Relaxed structures: HfB2 on InGaP2(110)

The contact is strained to fit the semiconductor's face, in one or more orientations, and the learned potential PET-MAD chose the terminations. DFT then relaxed each cell, with the semiconductor's middle held.

A periodic cell with two interfaces (B60Ga17Hf36In16P38), relaxed in r2SCAN:
167
Lattice="4.002 5.7136 0 -8.0041 5.7136 0 -1.9904 0.2241 38.7434" pbc="T T T"
In -2.001 2.857 0
In 2.001 2.857 0
P -4.002 4.406 0
P 0 4.406 0
In -2.001 8.57 0
P -4.002 10.119 0
Ga -8.004 5.714 2.001
Ga -4.002 5.714 2.001
Ga 0 5.714 2.001
P -6.003 7.021 2.001
P -2.001 7.021 2.001
P 2.001 7.021 2.001
In -2.001 2.857 4.002
P -4.002 4.406 4.002
P 0 4.406 4.002
In -6.003 8.57 4.002
In -2.001 8.57 4.002
P -4.002 10.119 4.002
P -2.001 1.308 6.003
Ga -8.004 5.714 6.003
Ga -4.002 5.714 6.003
Ga 0 5.714 6.003
P -6.003 7.021 6.003
P -2.001 7.021 6.003
In -2.107 3.065 7.929
P -0.007 4.522 8.01
In -1.749 8.556 8.042
P -3.965 9.948 7.99
P -4.012 4.669 8.102
In -6.123 8.467 8.152
Ga -7.753 6.197 9.343
Ga -0.248 6.56 9.333
P -1.911 1.409 10.014
P -4.051 7.229 11.046
P 1.278 3.44 11.113
P -6.064 4.377 11.09
P -1.415 5.247 11.112
Hf -1.079 2.885 12.131
Hf 0.992 5.827 12.139
Hf -6.373 6.773 12.144
Hf -1.731 7.696 12.137
Hf -3.732 4.866 12.156
Hf -4.394 9.589 12.193
B -0.703 0.546 13.075
B -3.4 2.475 13.052
B 1.267 3.435 13.121
B -6.062 4.378 13.104
B -1.344 5.316 13.104
B -4.05 7.229 13.068
B -2.051 1.512 13.951
B -4.718 3.411 13.966
B -0.045 4.372 13.986
B -7.392 5.331 13.981
B -2.713 6.273 13.968
B -5.39 8.188 13.982
Hf -2.39 3.877 14.848
Hf 0.272 1.975 14.861
Hf 2.293 4.864 14.868
Hf -5.057 5.793 14.857
Hf -0.37 6.769 14.854
Hf -3.047 8.663 14.86
B -2.053 1.516 15.778
B -4.722 3.424 15.772
B -0.051 4.373 15.768
B -7.38 5.319 15.78
B -2.715 6.277 15.761
B -5.384 8.179 15.769
B -0.718 0.562 16.689
B -3.383 2.468 16.684
B 1.281 3.421 16.676
B -6.05 4.371 16.69
B -1.38 5.321 16.673
B -4.049 7.228 16.678
Hf -1.051 2.941 17.571
Hf -3.716 4.846 17.565
Hf 0.952 5.802 17.573
Hf -6.385 6.75 17.569
Hf -1.715 7.704 17.568
Hf -4.382 9.609 17.571
B -0.716 0.56 18.48
B -3.384 2.469 18.48
B 1.285 3.419 18.473
B -6.05 4.369 18.476
B -1.385 5.322 18.471
B -4.049 7.226 18.471
B -2.05 1.516 19.389
B -4.715 3.42 19.388
B -0.05 4.371 19.384
B -7.386 5.321 19.386
B -2.713 6.274 19.382
B -5.385 8.179 19.382
Hf -2.38 3.892 20.296
Hf -5.048 5.801 20.291
Hf -0.379 6.75 20.299
Hf -7.722 7.706 20.292
Hf -3.054 8.654 20.293
Hf -5.722 10.559 20.292
B -2.048 1.515 21.186
B -4.717 3.418 21.181
B -0.05 4.37 21.18
B -7.386 5.322 21.179
B -2.714 6.273 21.178
B -5.386 8.178 21.174
B -3.384 2.465 22.095
B -6.05 4.374 22.085
B -1.376 5.326 22.096
B -8.72 6.277 22.093
B -4.049 7.223 22.082
B -6.729 9.131 22.085
Hf -1.053 2.942 23.013
Hf -3.715 4.853 23.004
Hf 0.952 5.797 23.011
Hf -6.381 6.752 22.994
Hf -1.712 7.702 23.007
Hf -4.39 9.591 22.991
B -3.37 2.463 23.911
B -6.054 4.379 23.864
B -1.369 5.329 23.908
B -8.724 6.277 23.906
B -4.065 7.228 23.9
B -6.727 9.11 23.889
B -7.386 5.312 24.727
B -4.715 3.444 24.753
B -0.031 4.361 24.758
B -2.709 6.277 24.76
B -5.421 8.173 24.795
B -2.035 1.5 24.857
Hf -2.365 3.928 25.683
Hf -5.077 5.794 25.712
Hf -3.023 8.653 25.664
Hf -5.731 10.509 25.651
Hf -0.34 6.795 25.813
Hf -7.772 7.68 25.769
P -7.483 5.267 26.736
P -4.671 3.453 26.761
P 0.016 4.34 26.784
P -2.771 6.304 26.857
In -4.65 7.937 28.058
P -8.207 7.333 28.614
P 0.049 7.078 28.655
Ga -6.263 6.004 28.794
Ga 1.993 5.992 29.183
Ga -2.082 6.307 29.232
In -3.975 3.036 30.636
In 0.003 3.065 30.698
P -5.948 4.641 30.715
In -3.802 8.656 30.653
P -2.007 4.592 30.818
P -5.895 10.17 30.885
Ga -5.992 5.938 32.74
Ga -1.99 5.938 32.74
Ga 2.012 5.938 32.74
P -7.993 7.245 32.74
P -3.991 7.245 32.74
P 0.011 7.245 32.74
In -3.991 3.081 34.741
In 0.011 3.081 34.741
P -5.992 4.63 34.741
P -1.99 4.63 34.741
In -3.991 8.794 34.741
P -5.992 10.343 34.741
Ga -5.992 5.938 36.742
Ga -1.99 5.938 36.742
Ga 2.012 5.938 36.742
P -7.993 7.245 36.742
P -3.991 7.245 36.742
P 0.011 7.245 36.742

A periodic cell with two interfaces (B80Ga28Hf50In25P56), relaxed in r2SCAN:
239
Lattice="0 5.7136 0 -16.0081 0 0 -7.6541 1.3397 42.5855" pbc="T T T"
In -14.007 2.857 0
In -10.005 2.857 0
In -6.003 2.857 0
In -2.001 2.857 0
P -12.006 4.406 0
P -8.004 4.406 0
P -4.002 4.406 0
P 0 4.406 0
P -14.007 1.308 2.001
P -10.005 1.308 2.001
P -6.003 1.308 2.001
P -2.001 1.308 2.001
Ga -16.008 5.714 2.001
Ga -12.006 5.714 2.001
Ga -8.004 5.714 2.001
Ga -4.002 5.714 2.001
In -14.007 2.857 4.002
In -10.005 2.857 4.002
In -6.003 2.857 4.002
In -2.001 2.857 4.002
P -16.008 4.406 4.002
P -12.006 4.406 4.002
P -8.004 4.406 4.002
P -4.002 4.406 4.002
P -14.007 1.308 6.003
P -10.005 1.308 6.003
P -6.003 1.308 6.003
P -2.001 1.308 6.003
Ga -16.008 5.714 6.003
Ga -12.006 5.714 6.003
Ga -8.004 5.714 6.003
Ga -4.002 5.714 6.003
P -16.065 4.041 7.624
P -3.906 4.103 7.62
In -6.13 2.955 7.851
In -10 2.851 8.05
P -8.105 4.549 8.003
In -13.869 2.805 8.102
P -11.954 4.477 8.058
In -2.02 2.438 8.34
Ga -16.264 4.751 9.743
Ga -3.914 4.734 9.776
Ga -8.581 5.118 10.334
Ga -11.587 5.292 10.324
P -13.234 1.648 10.422
In -6.599 2.341 10.379
P -9.815 2.436 10.672
P -14.305 5.477 10.72
P -16.389 2.518 10.78
P -3.782 2.504 10.801
P -5.793 5.521 10.833
P -2.072 5.65 10.839
Hf -14.825 1.582 12.644
Hf -11.586 1.57 12.573
Hf -16.452 4.447 12.613
Hf -10.034 4.389 12.572
Hf -3.67 4.44 12.637
Hf -8.429 1.563 12.676
Hf -18.065 1.651 12.672
Hf -13.192 4.405 12.706
Hf -5.25 1.558 12.773
Hf -6.864 4.378 12.76
B -16.443 0.626 14.283
B -13.227 0.6 14.29
B -10.039 0.589 14.292
B -3.625 0.61 14.319
B -16.434 2.549 14.332
B -13.215 2.501 14.304
B -10.036 2.497 14.318
B -11.615 3.439 14.297
B -8.458 3.434 14.337
B -18.042 3.505 14.293
B -14.838 3.478 14.292
B -18.04 5.404 14.342
B -14.826 5.382 14.325
B -11.624 5.367 14.307
B -8.454 5.362 14.348
B -6.844 0.587 14.357
B -6.849 2.505 14.391
B -3.635 2.549 14.371
B -5.238 3.468 14.353
B -5.247 5.372 14.385
Hf -18.034 1.582 16.042
Hf -14.832 1.571 16.019
Hf -11.634 1.555 16.026
Hf -8.452 1.554 16.047
Hf -16.438 4.437 16.024
Hf -13.229 4.418 16.021
Hf -10.042 4.413 16.036
Hf -5.231 1.566 16.067
Hf -6.844 4.416 16.067
Hf -3.629 4.436 16.053
B -16.436 0.615 17.735
B -13.239 0.605 17.736
B -10.042 0.595 17.747
B -16.434 2.53 17.745
B -13.236 2.524 17.739
B -10.042 2.521 17.748
B -18.036 3.47 17.742
B -14.838 3.468 17.736
B -11.641 3.458 17.741
B -14.835 5.385 17.742
B -11.639 5.376 17.742
B -6.838 0.605 17.757
B -3.627 0.612 17.75
B -6.838 2.521 17.764
B -3.63 2.529 17.763
B -8.442 3.458 17.756
B -5.234 3.465 17.758
B -18.035 5.39 17.755
B -8.443 5.375 17.76
B -5.237 5.381 17.765
Hf -14.839 1.569 19.447
Hf -11.64 1.565 19.449
Hf -16.438 4.426 19.45
Hf -13.241 4.424 19.448
Hf -18.039 1.57 19.456
Hf -8.439 1.564 19.459
Hf -5.233 1.567 19.462
Hf -10.041 4.422 19.455
Hf -6.834 4.421 19.462
Hf -3.629 4.426 19.461
B -19.64 2.525 21.173
B -16.445 2.525 21.161
B -13.241 2.525 21.15
B -10.038 2.524 21.154
B -6.83 2.522 21.166
B -18.042 3.462 21.163
B -14.842 3.467 21.16
B -11.64 3.462 21.161
B -8.435 3.465 21.165
B -5.231 3.462 21.168
B -18.042 5.384 21.169
B -14.84 5.382 21.155
B -11.639 5.382 21.154
B -8.436 5.381 21.161
B -5.231 5.381 21.173
B -19.64 6.321 21.166
B -16.441 6.323 21.159
B -13.24 6.323 21.156
B -10.04 6.322 21.162
B -6.834 6.32 21.163
Hf -18.046 1.567 22.884
Hf -14.843 1.567 22.863
Hf -11.639 1.571 22.863
Hf -8.434 1.566 22.865
Hf -5.228 1.566 22.889
Hf -19.641 4.423 22.895
Hf -16.448 4.423 22.874
Hf -13.238 4.422 22.864
Hf -10.041 4.422 22.865
Hf -6.825 4.422 22.875
B -19.641 2.524 24.64
B -16.444 2.53 24.586
B -13.227 2.529 24.562
B -10.051 2.529 24.561
B -6.831 2.53 24.588
B -18.043 3.468 24.597
B -14.84 3.47 24.575
B -11.639 3.459 24.622
B -8.437 3.471 24.578
B -5.231 3.468 24.598
B -18.042 5.371 24.619
B -14.842 5.378 24.552
B -11.639 5.385 24.563
B -8.436 5.378 24.554
B -5.232 5.37 24.619
B -19.641 6.318 24.608
B -16.44 6.312 24.568
B -13.225 6.316 24.583
B -10.052 6.316 24.583
B -6.836 6.313 24.57
Hf -14.821 1.548 26.142
Hf -8.454 1.55 26.142
Hf -17.995 1.573 26.244
Hf -5.281 1.574 26.245
Hf -13.282 4.406 26.232
Hf -9.996 4.406 26.233
Hf -11.64 1.506 26.302
Hf -19.64 4.429 26.307
Hf -16.443 4.453 26.257
Hf -6.832 4.452 26.256
P -11.64 5.148 27.954
P -17.959 3.372 28.127
P -5.307 3.38 28.124
P -13.697 2.535 28.278
P -9.588 2.533 28.277
Ga -15.601 6.285 28.422
Ga -7.692 6.279 28.422
Ga -19.645 1.332 28.508
Ga -11.643 1.44 29.121
In -13.623 4.114 30.417
In -9.673 4.11 30.415
In -17.729 4.226 30.511
In -5.565 4.226 30.508
P -15.641 5.65 30.642
P -7.655 5.646 30.641
P -19.651 5.901 30.6
P -11.647 5.696 30.93
P -13.633 2.642 32.535
P -9.668 2.64 32.535
P -21.655 2.659 32.516
P -17.653 2.66 32.518
Ga -19.654 1.371 32.627
Ga -15.633 1.354 32.579
Ga -7.668 1.352 32.577
Ga -11.651 1.333 32.809
In -21.664 4.189 34.556
In -17.65 4.191 34.557
In -13.686 4.185 34.556
In -9.619 4.185 34.555
P -19.657 5.742 34.586
P -15.665 5.76 34.576
P -7.64 5.76 34.575
P -11.653 5.689 34.696
Ga -19.66 1.34 36.583
Ga -15.658 1.34 36.583
Ga -11.656 1.34 36.583
Ga -7.654 1.34 36.583
P -21.661 2.647 36.583
P -17.659 2.647 36.583
P -13.657 2.647 36.583
P -9.655 2.647 36.583
In -21.661 4.197 38.584
In -17.659 4.197 38.584
In -13.657 4.197 38.584
In -9.655 4.197 38.584
P -19.66 5.746 38.584
P -15.658 5.746 38.584
P -11.656 5.746 38.584
P -7.654 5.746 38.584
Ga -19.66 1.34 40.585
Ga -15.658 1.34 40.585
Ga -11.656 1.34 40.585
Ga -7.654 1.34 40.585
P -21.661 2.647 40.585
P -17.659 2.647 40.585
P -13.657 2.647 40.585
P -9.655 2.647 40.585
